Relaxed structures: Fm-3m SnTe(100) on P212121 KAs(001)

2 cells of SnTe(100) on 1 of KAs(001), with [010] along [100]; the film is strained by +4.7% and +1.0% in the plane and −0.4% along its normal. The learned potential PET-MAD placed the film on the substrate, for up to three pairs of terminations. DFT then relaxed up to 6 Å on each side of the interface, with the rest of the substrate held and the rest of the film rigid, and the same atoms of each slab alone.

The interface (16 As, 16 K, 14 Sn and 14 Te atoms), relaxed in r2SCAN+rVV10:
60
Lattice="6.4013 0 0 0 6.6334 0 0 0 57.6" pbc="T T F"
K 4.195 2.47 7.077
As 1.051 2.151 8.156
K 5.985 5.923 8.552
As 2.663 0.422 9
As 5.836 2.9 9.871
K 2.613 4.042 10.386
As 4.288 1.169 10.748
K 1.107 0.986 11.908
K 5.315 4.332 12.755
As 2.109 4.491 13.918
K 3.821 0.719 14.272
As 0.594 6.214 14.855
As 3.795 3.736 15.61
K 0.62 2.598 16.193
As 5.31 5.459 16.547
K 2.114 5.618 17.71
K 4.287 2.302 18.531
As 1.091 2.142 19.693
K 5.781 5.914 20.047
As 2.607 0.419 20.631
As 5.807 2.897 21.385
K 2.58 4.036 21.969
As 4.292 1.174 22.323
K 1.087 1.015 23.485
K 5.321 4.129 24.399
As 2.171 4.312 25.563
K 3.829 0.643 25.775
As 0.609 6.062 26.368
As 3.775 3.569 27.31
K 0.516 2.477 28.004
As 5.311 5.411 28.063
K 2.349 6 29.029
Sn 6.162 4.69 30.856
Te 0.161 0.99 31.383
Sn 3.638 1.321 31.642
Te 3.43 4.238 31.636
Te 3.523 0.976 34.57
Sn 0.358 1.255 34.609
Te 0.325 4.244 34.627
Sn 3.586 4.5 34.661
Te 0.333 1.007 37.814
Sn 3.533 1.007 37.814
Sn 0.333 4.324 37.814
Te 3.533 4.324 37.814
Sn 0.333 1.007 40.972
Te 3.533 1.007 40.972
Te 0.333 4.324 40.972
Sn 3.533 4.324 40.972
Te 0.333 1.007 44.13
Sn 3.533 1.007 44.13
Sn 0.333 4.324 44.13
Te 3.533 4.324 44.13
Te 3.54 0.829 47.394
Sn 0.326 1.028 47.435
Te 0.34 4.146 47.394
Sn 3.527 4.345 47.435
Te 0.343 0.819 50.438
Sn 3.513 1.127 50.369
Te 3.543 4.136 50.438
Sn 0.312 4.444 50.369

The strained slab of Fm-3m SnTe(100) alone (14 Sn and 14 Te atoms), relaxed in r2SCAN+rVV10:
28
Lattice="6.4013 0 0 0 6.6334 0 0 0 32" pbc="T T F"
Te 0.309 1.014 6.521
Te 3.571 4.33 6.522
Sn 3.626 1.352 6.617
Sn 0.254 4.669 6.618
Sn 0.35 1.262 9.529
Sn 3.531 4.579 9.529
Te 3.546 1.036 9.584
Te 0.336 4.353 9.585
Te 0.345 1.197 12.838
Sn 3.545 1.197 12.838
Sn 0.345 4.514 12.838
Te 3.545 4.514 12.838
Sn 0.345 1.197 15.996
Te 3.545 1.197 15.996
Te 0.345 4.514 15.996
Sn 3.545 4.514 15.996
Te 0.345 1.197 19.154
Sn 3.545 1.197 19.154
Sn 0.345 4.514 19.154
Te 3.545 4.514 19.154
Te 3.552 1.019 22.418
Te 0.351 4.336 22.418
Sn 0.338 1.219 22.459
Sn 3.539 4.535 22.459
Sn 3.525 1.317 25.393
Sn 0.324 4.634 25.393
Te 0.355 1.009 25.462
Te 3.555 4.326 25.462
